Relaxed structures: Ra2SeF2

In Ra2SeF2, every Ra atom was replaced by Ca or Sr. Each began in the structure of Ra2SeF2, and the atoms and the lattice relaxed within its symmetry.

Ra2SeF2 (I4/mmm), relaxed in PBEsol+D4+SOC (our DFT code):
{"group": "I4/mmm", "cell": {"a": 4.226, "c": 14.005}, "sites": [["F", "4d", 0, 0.5, 0.25], ["Ra", "4e", 0, 0, 0.3665], ["Se", "2a", 0, 0, 0]]}

Ra2SeF2 (I4/mmm), relaxed in r2SCAN+SOC (our DFT code):
{"group": "I4/mmm", "cell": {"a": 4.318, "c": 14.253}, "sites": [["F", "4d", 0, 0.5, 0.25], ["Ra", "4e", 0, 0, 0.365], ["Se", "2a", 0, 0, 0]]}

Ra2SeF2 (I4/mmm), relaxed in MS-PBEl (VASP):
{"group": "I4/mmm", "cell": {"a": 4.347, "c": 14.391}, "sites": [["F", "4d", 0, 0.5, 0.25], ["Ra", "4e", 0, 0, 0.3649], ["Se", "2a", 0, 0, 0]]}

Ca2SeF2 (I4/mmm), relaxed in PBEsol+D4+SOC (our DFT code):
{"group": "I4/mmm", "cell": {"a": 3.743, "c": 12.05}, "sites": [["Ca", "4e", 0, 0, 0.3593], ["F", "4d", 0, 0.5, 0.25], ["Se", "2a", 0, 0, 0]]}

Ca2SeF2 (I4/mmm), relaxed in r2SCAN+SOC (our DFT code):
{"group": "I4/mmm", "cell": {"a": 3.787, "c": 12.185}, "sites": [["Ca", "4e", 0, 0, 0.3586], ["F", "4d", 0, 0.5, 0.25], ["Se", "2a", 0, 0, 0]]}

Sr2SeF2 (I4/mmm), relaxed in PBEsol+D4+SOC (our DFT code):
{"group": "I4/mmm", "cell": {"a": 3.932, "c": 12.805}, "sites": [["F", "4d", 0, 0.5, 0.25], ["Se", "2a", 0, 0, 0], ["Sr", "4e", 0, 0, 0.3617]]}

Sr2SeF2 (I4/mmm), relaxed in r2SCAN+SOC (our DFT code):
{"group": "I4/mmm", "cell": {"a": 3.987, "c": 12.963}, "sites": [["F", "4d", 0, 0.5, 0.25], ["Se", "2a", 0, 0, 0], ["Sr", "4e", 0, 0, 0.361]]}

Sr2SeF2 (I4/mmm), relaxed in MS-PBEl (VASP):
{"group": "I4/mmm", "cell": {"a": 4.042, "c": 13.196}, "sites": [["F", "4d", 0, 0.5, 0.25], ["Se", "2a", 0, 0, 0], ["Sr", "4e", 0, 0, 0.361]]}
